Relaxed point defects in W2Ti3Cu3Ni (Cmcm)

Each is one defect in a periodic cell, named by the atoms that it adds and removes. Nearby atoms may have rearranged, and its site needn't be the most stable one. Unless it was free, the lattice is the bulk crystal's, which may come from another functional.

One Ti vacancy (Cu30Ni10Ti29W20), relaxed in r2SCAN:
89
Lattice="4.4293 0 8.8583 8.8587 0 -4.4292 -2.2147 12.781 4.4292" pbc="T T T"
W 8.857 0.77 -3.324
W 6.636 0.772 -1.105
Ti 4.4 2.414 -1.123
Ti 8.86 2.407 -1.104
Cu 6.633 3.771 -1.119
Ti 6.642 6.387 -1.111
W 4.436 0.775 1.117
W 8.847 0.782 1.118
Ti 2.22 2.366 1.095
Cu -0.012 3.772 1.107
Cu 4.425 3.781 1.113
Cu 8.868 3.784 1.116
Cu 2.203 5 1.057
Cu 6.643 4.989 1.111
Ti 4.428 6.382 1.103
Ti 8.858 6.381 1.101
Ni 2.205 7.629 1.075
Ni 6.641 7.622 1.108
Cu 4.418 8.999 1.106
Ti 6.637 10.378 1.108
W 4.43 12.014 1.104
Ti 6.641 2.379 1.157
W 6.64 0.735 3.333
W 2.233 0.782 3.327
W 11.053 0.777 3.321
Cu 2.236 3.763 3.306
Cu 11.049 3.76 3.309
Ni 0.009 5.134 3.314
Ni 4.398 5.15 3.318
Ni 8.885 5.15 3.315
Ti 6.641 6.32 3.306
Ti 2.22 6.383 3.302
Cu 0.001 7.775 3.321
Cu 4.441 7.768 3.325
Cu 8.837 7.768 3.319
Cu 2.215 8.998 3.301
Cu 6.64 8.98 3.312
Ti -0.003 10.435 3.321
Ti 4.429 10.422 3.318
Ti 8.852 10.426 3.32
W 2.21 12.031 3.318
W 6.641 12.024 3.321
Ti 4.566 2.477 3.37
Ti 8.714 2.478 3.366
Cu 6.641 4.897 5.436
W 4.44 0.781 5.537
W 8.84 0.779 5.533
Ti 2.226 2.368 5.536
Cu 6.64 2.356 5.531
Ti 11.049 2.364 5.527
Cu 2.235 5.007 5.52
Cu 11.054 5.003 5.522
Ti 4.442 6.377 5.533
Ti 8.839 6.376 5.533
Ni 2.219 7.632 5.521
Ni 6.644 7.611 5.505
Ni 11.062 7.632 5.538
Cu -0.004 9 5.531
Cu 4.431 8.998 5.542
Cu 8.858 8.998 5.534
Ti 2.211 10.373 5.529
Ti 6.643 10.377 5.522
W 0.001 12.015 5.547
W 4.424 12.004 5.522
W 8.844 12.022 5.539
Cu 4.442 3.773 5.569
Cu 8.84 3.773 5.568
Ti 4.447 2.416 7.735
Cu 6.638 3.76 7.695
Ti 2.201 6.388 7.744
Ti 6.636 6.368 7.708
Cu 6.635 8.995 7.732
Cu 11.072 9.002 7.749
Ti 4.423 10.435 7.747
Ti 8.852 10.424 7.749
W 6.643 0.761 7.755
Ni 4.4 5.145 7.772
Ni 8.863 5.147 7.768
Cu 4.42 7.774 7.753
Cu 8.852 7.771 7.751
Cu 2.205 9.001 7.751
W 2.21 12.033 7.755
W 6.638 12.033 7.75
Ti 4.42 6.391 9.962
Cu 4.42 9.006 9.965
Ti 2.204 10.394 9.965
Ti 6.642 10.391 9.956
W 4.425 12.014 9.975
W 2.21 12.032 12.178

One W vacancy (Cu30Ni10Ti30W19), relaxed in r2SCAN:
89
Lattice="4.4293 0 8.8583 8.8587 0 -4.4292 -2.2147 12.781 4.4292" pbc="T T T"
Cu 8.858 0.79 -3.322
Ti 8.861 2.474 -1.151
W 6.674 0.789 -1.134
Ti 4.429 2.414 -1.108
Cu 6.634 3.798 -1.105
Ti 6.646 6.391 -1.114
W 4.414 0.786 1.101
W 8.863 0.788 1.088
Ti 2.182 2.406 1.105
Ti 6.65 2.37 1.101
Cu 4.429 3.786 1.101
Cu 8.863 3.782 1.113
Cu 2.203 4.995 1.107
Cu 6.642 5.015 1.114
Ti 4.424 6.397 1.106
Ti 8.859 6.395 1.097
Ni 2.192 7.627 1.108
Ni 6.637 7.652 1.107
Cu 4.411 9.003 1.11
Ti 6.641 10.38 1.106
W 4.43 12.028 1.11
W 2.188 0.789 3.292
W 6.644 0.771 3.321
W 11.099 0.789 3.349
Ti 4.425 2.41 3.313
Ti 8.862 2.411 3.329
Cu 2.226 3.797 3.326
Cu 6.644 3.779 3.321
Cu 11.063 3.796 3.314
Ni 0.002 5.138 3.344
Ni 4.441 5.152 3.323
Ni 8.846 5.152 3.316
Ti 2.217 6.391 3.315
Ti 6.643 6.4 3.322
Cu 0.004 7.769 3.299
Cu 4.428 7.779 3.327
Cu 8.857 7.779 3.316
Cu 2.216 9.007 3.321
Cu 6.645 9.007 3.331
Ti -0.014 10.42 3.324
Ti 4.441 10.423 3.317
Ti 8.852 10.423 3.306
W 2.214 12.033 3.321
W 6.647 12.029 3.317
W 8.874 0.785 5.54
Ti 2.214 2.373 5.535
Ti 6.637 2.37 5.541
Ti 11.106 2.407 5.537
Cu 4.424 3.78 5.528
Cu 8.859 3.785 5.54
Cu 2.215 5.017 5.534
Cu 6.647 5.012 5.528
Cu 11.084 4.995 5.534
Ti 4.431 6.393 5.545
Ti 8.863 6.396 5.534
Ni 2.219 7.639 5.533
Ni 6.652 7.64 5.541
Ni 11.087 7.627 5.531
Cu 0.007 9.003 5.525
Cu 4.439 9.001 5.542
Cu 8.866 9.006 5.533
Ti 2.23 10.373 5.53
W -0.004 12.028 5.53
W 4.44 12.028 5.528
W 8.859 12.037 5.535
W 4.425 0.788 5.553
Ti 6.651 10.374 5.551
Cu 6.655 3.796 7.746
Ni 4.428 5.137 7.727
Ni 8.86 5.154 7.749
Cu 8.859 7.779 7.748
Cu 2.21 9.002 7.741
Cu 11.073 9.004 7.742
W 2.206 12.025 7.74
W 6.614 0.788 7.775
Ti 4.428 2.473 7.793
Ti 2.212 6.389 7.755
Ti 6.643 6.389 7.755
Cu 4.427 7.766 7.772
Cu 6.646 9.003 7.757
Ti 4.428 10.411 7.753
Ti 8.865 10.423 7.762
W 6.651 12.025 7.76
Ti 2.212 10.372 9.948
Ti 4.429 6.309 9.964
Cu 4.42 8.981 9.967
Ti 6.624 10.371 9.969
W 4.417 12.027 9.973
W 2.21 12.028 12.184

One Ni vacancy (Cu30Ni9Ti30W20), relaxed in r2SCAN:
89
Lattice="4.4293 0 8.8583 8.8587 0 -4.4292 -2.2147 12.781 4.4292" pbc="T T T"
W 8.858 0.769 -3.323
W 6.644 0.766 -1.106
Ti 4.428 2.41 -1.108
Ti 8.86 2.409 -1.108
Cu 6.643 3.785 -1.101
Ti 6.643 6.388 -1.109
W 4.43 0.769 1.107
W 8.86 0.769 1.107
Ti 2.213 2.365 1.106
Ti 6.646 2.365 1.108
Cu -0.007 3.786 1.105
Cu 4.43 3.783 1.108
Cu 8.867 3.785 1.109
Cu 2.214 5.013 1.09
Cu 6.646 5.013 1.124
Ti 4.43 6.386 1.108
Ti 8.857 6.388 1.108
Ni 2.223 7.629 1.121
Ni 6.637 7.629 1.094
Cu 4.429 8.999 1.108
Ti 6.641 10.369 1.11
W 4.429 12.013 1.108
W 2.215 0.766 3.321
W 6.645 0.766 3.322
W 11.074 0.766 3.321
Ti 4.432 2.41 3.322
Ti 8.858 2.41 3.323
Cu 2.217 3.785 3.314
Cu 6.644 3.79 3.323
Cu 11.073 3.782 3.321
Ni 0 5.144 3.321
Ni 4.435 5.158 3.328
Ni 8.852 5.157 3.327
Ti 2.215 6.388 3.324
Ti 6.644 6.41 3.338
Cu -0.001 7.766 3.322
Cu 4.426 7.778 3.319
Cu 8.861 7.778 3.32
Cu 2.202 8.998 3.32
Cu 6.642 8.993 3.337
Ti -0.001 10.419 3.322
Ti 4.429 10.409 3.325
Ti 8.855 10.409 3.323
W 2.216 12.011 3.323
W 6.643 12.011 3.324
W 4.43 0.769 5.536
W 8.86 0.769 5.536
Ti 2.217 2.365 5.535
Ti 6.646 2.363 5.536
Ti 11.073 2.365 5.537
Cu 4.433 3.791 5.535
Cu 8.858 3.791 5.536
Cu 2.233 5.013 5.535
Cu 6.645 5.028 5.536
Cu 11.057 5.013 5.537
Ti 4.445 6.411 5.536
Ti 8.843 6.411 5.537
Ni 2.201 7.629 5.544
Ni 11.088 7.629 5.529
Cu 0.001 8.999 5.525
Cu 4.442 8.994 5.538
Cu 8.844 8.993 5.536
Ti 2.216 10.369 5.539
Ti 6.643 10.38 5.537
W -0.001 12.012 5.539
W 4.43 12.013 5.538
W 8.857 12.013 5.536
Ti 4.431 2.41 7.748
Cu 6.645 3.79 7.748
Ni 4.435 5.157 7.745
Ni 8.853 5.157 7.745
Ti 6.643 6.41 7.735
Cu 6.644 8.993 7.738
Ti 8.858 10.409 7.749
W 6.644 12.011 7.75
W 6.644 0.766 7.751
Ti 2.214 6.385 7.751
Cu 4.426 7.778 7.754
Cu 8.86 7.778 7.755
Cu 2.214 8.998 7.751
Cu 11.085 8.998 7.753
Ti 4.431 10.409 7.751
W 2.214 12.011 7.751
Ti 4.432 6.389 9.965
Cu 4.427 8.999 9.978
Ti 2.212 10.369 9.964
Ti 6.646 10.369 9.964
W 4.43 12.012 9.965
W 2.213 12.011 12.18

One Cu vacancy (Cu29Ni10Ti30W20), relaxed in r2SCAN:
89
Lattice="4.4293 0 8.8583 8.8587 0 -4.4292 -2.2147 12.781 4.4292" pbc="T T T"
W 8.858 0.771 -3.324
W 6.643 0.769 -1.107
Ti 4.43 2.419 -1.111
Ti 8.859 2.405 -1.108
Cu 6.658 3.783 -1.099
Ti 6.64 6.391 -1.106
W 4.43 0.771 1.107
W 8.86 0.772 1.108
Ti 2.215 2.368 1.097
Ti 6.645 2.368 1.116
Cu -0.008 3.784 1.121
Cu 4.43 3.782 1.107
Cu 8.868 3.784 1.094
Cu 2.217 5.013 1.094
Cu 6.644 5.013 1.119
Ti 4.43 6.393 1.108
Ti 8.861 6.392 1.111
Ni 2.212 7.623 1.079
Ni 6.648 7.622 1.135
Cu 4.429 8.997 1.108
Ti 6.646 10.369 1.11
W 4.428 12.014 1.108
W 2.217 0.769 3.321
W 6.644 0.772 3.325
W 11.074 0.769 3.322
Ti 4.43 2.419 3.325
Ti 8.856 2.419 3.322
Cu 2.201 3.783 3.312
Cu 11.074 3.781 3.321
Ni 4.423 5.128 3.317
Ni 8.865 5.128 3.317
Ni -0.001 5.154 3.322
Ti 2.217 6.391 3.32
Cu -0.002 7.773 3.323
Cu 4.435 7.76 3.328
Cu 8.853 7.76 3.331
Cu 2.216 8.994 3.312
Cu 6.644 8.989 3.321
Ti -0.001 10.418 3.323
Ti 4.43 10.414 3.323
Ti 8.857 10.414 3.326
W 2.215 12.015 3.321
W 6.644 12.014 3.322
Cu 6.643 3.789 3.353
Ti 6.645 6.349 3.388
W 4.434 0.774 5.536
W 8.855 0.774 5.536
Ti 2.225 2.368 5.536
Ti 6.645 2.395 5.536
Ti 11.064 2.368 5.536
Cu 4.463 3.79 5.538
Cu 8.827 3.79 5.535
Cu 2.229 5.013 5.537
Cu 11.062 5.013 5.534
Ti 4.495 6.351 5.536
Ti 8.794 6.35 5.538
Ni 2.244 7.623 5.533
Ni 6.645 7.641 5.536
Ni 11.045 7.623 5.539
Cu 0.009 8.994 5.54
Cu 4.429 8.991 5.537
Cu 8.86 8.991 5.539
Ti 2.216 10.37 5.534
Ti 6.643 10.379 5.537
W 0.001 12.014 5.537
W 4.428 12.015 5.537
W 8.859 12.015 5.538
W 6.645 0.772 7.747
Cu 6.646 3.789 7.717
Ti 6.642 6.349 7.685
Cu 4.433 7.761 7.744
Cu 8.849 7.76 7.747
Ti 4.429 10.416 7.749
Ti 4.433 2.419 7.75
Ni 4.423 5.129 7.756
Ni 8.863 5.128 7.758
Ti 2.215 6.392 7.751
Cu 2.214 8.997 7.751
Cu 6.642 8.991 7.752
Cu 11.069 8.994 7.76
Ti 8.855 10.414 7.751
W 2.214 12.015 7.752
W 6.642 12.016 7.752
Ti 4.428 6.393 9.962
Cu 4.42 8.996 9.964
Ti 2.212 10.372 9.969
Ti 6.641 10.372 9.964
W 4.427 12.02 9.966
W 2.214 12.015 12.182
